Relaxed crystal structures

RbBiB2O6 (Ama2), relaxed in r2SCAN:
{"group": "Ama2", "cell": {"a": 7.795, "b": 7.394, "c": 9.91}, "sites": [["Rb", "4b", 0.25, 0.0202, 0], ["Bi", "4a", 0, 0, 0.3972], ["B", "8c", 0.0051, 0.3302, 0.1798], ["O", "4a", 0, 0, 0.741], ["O", "4b", 0.25, 0.4004, 0.8913], ["O", "8c", 0.0408, 0.1981, 0.5482], ["O", "8c", 0.0649, 0.1862, 0.2494]]}

BiB3O6 (R3), relaxed in r2SCAN:
{"group": "R3", "cell": {"a": 7.027, "c": 8.197}, "sites": [["Bi", "3a", 0, 0, 0.465], ["B", "9b", 0.1691, 0.2186, -0.034], ["O", "9b", 0.3371, 0.4261, -0.0244], ["O", "9b", 0.2157, 0.0484, -0.0408]]}

BiGa(BO3)2 (C2), relaxed in r2SCAN:
{"group": "C2", "cell": {"a": 7.714, "b": 5.192, "c": 6.861, "beta": 106.01}, "sites": [["Bi", "2b", 0, 0.705, 0.5], ["Ga", "2a", 0, 1.0145, 0], ["B", "4c", 0.7547, 0.153, 0.2216], ["O", "4c", 0.8463, 0.2166, 0.0872], ["O", "4c", 0.1013, 0.7994, 0.2173], ["O", "4c", 0.7961, 0.9759, 0.3748]]}
